Relaxed structures from a DFT study of gaseous InH3(SMe2); name: (dimethyl sulfide)trihydridoindium

They can include metastable forms and fragments. An ion may have rearranged or come apart. Learned potentials proposed many of the starting structures.

The neutral form of InH3(SMe2) (2 C, 9 H, 1 In and 1 S atoms, singlet), relaxed in ωB97X-D3(BJ):
13
pbc="F F F"
In 1.187 1.691 -0.564
H 0.144 1.254 -1.89
H 0.721 3.032 0.427
H 2.843 1.192 -0.637
C 0.44 -1.638 -0.183
S 0.248 -0.278 0.973
C -1.506 0.058 0.797
H 1.512 -1.878 -0.224
H -0.118 -2.517 0.17
H 0.098 -1.336 -1.183
H -1.729 0.945 1.405
H -2.094 -0.794 1.165
H -1.747 0.27 -0.255

The cation of InH3(SMe2) (2 C, 9 H, 1 In and 1 S atoms, charge +1, doublet), relaxed in ωB97X-D3(BJ):
13
pbc="F F F"
In -1.341 -1.598 -1.973
H -3.01 -1.486 -1.683
H -0.315 -0.964 -0.229
H -0.191 -2.06 -3.133
C 1.753 0.414 0.146
S 0.463 -0.423 1.062
C -0.684 0.908 1.409
H 2.467 -0.352 -0.187
H 2.26 1.114 0.824
H 1.333 0.951 -0.716
H -1.559 0.465 1.904
H -0.196 1.613 2.095
H -0.981 1.417 0.482

The anion of InH3(SMe2) (2 C, 9 H, 1 In and 1 S atoms, charge -1, doublet), relaxed in ωB97X-D3(BJ):
13
pbc="F F F"
In 1.045 1.804 -0.609
H 0.46 0.75 -1.909
H 0.072 3.282 -0.499
H 2.784 2.098 -0.668
C 0.245 -2.508 -0.741
S 0.6 0.559 1.514
C -1.196 0.409 1.314
H 0.122 -2.198 -1.781
H 0.095 -3.556 -0.465
H 0.521 -1.762 0.012
H -1.668 1.399 1.203
H -1.629 -0.083 2.201
H -1.451 -0.194 0.427

The neutral form of InH2(SMe2) (2 C, 8 H, 1 In and 1 S atoms, doublet), relaxed in ωB97X-D3(BJ):
12
pbc="F F F"
In -2.024 0.989 0.859
H -2.111 -0.768 0.779
H -2.537 1.916 -0.533
C 0.346 0 -1.419
S 0.574 0.898 0.122
C 1.135 -0.443 1.179
H -0.342 -0.832 -1.266
H -0.085 0.697 -2.137
H 1.307 -0.359 -1.79
H 0.387 -1.237 1.202
H 1.26 -0.036 2.182
H 2.092 -0.825 0.822

The cation of InH2(SMe2) (2 C, 8 H, 1 In and 1 S atoms, charge +1, singlet), relaxed in ωB97X-D3(BJ):
12
pbc="F F F"
In -1.975 1.166 -0.483
H -2.032 1.177 -2.16
H -2.724 1.303 1.012
C 1.034 -0.458 -1.199
S 0.481 0.696 0.071
C 0.437 -0.328 1.555
H 0.404 -1.345 -1.229
H 0.997 0.066 -2.153
H 2.065 -0.733 -0.98
H -0.167 -1.221 1.402
H 0.018 0.28 2.357
H 1.461 -0.601 1.808

The anion of InH2(SMe2) (2 C, 8 H, 1 In and 1 S atoms, charge -1, singlet), relaxed in ωB97X-D3(BJ):
12
pbc="F F F"
In -2.174 1.059 1.117
H -1.954 -0.776 0.589
H -2.437 1.64 -0.667
C 0.33 0.04 -1.397
S 0.676 0.944 0.116
C 1.147 -0.437 1.165
H -0.445 -0.698 -1.184
H -0.071 0.759 -2.11
H 1.237 -0.425 -1.798
H 0.312 -1.14 1.208
H 1.327 -0.04 2.164
H 2.054 -0.924 0.797
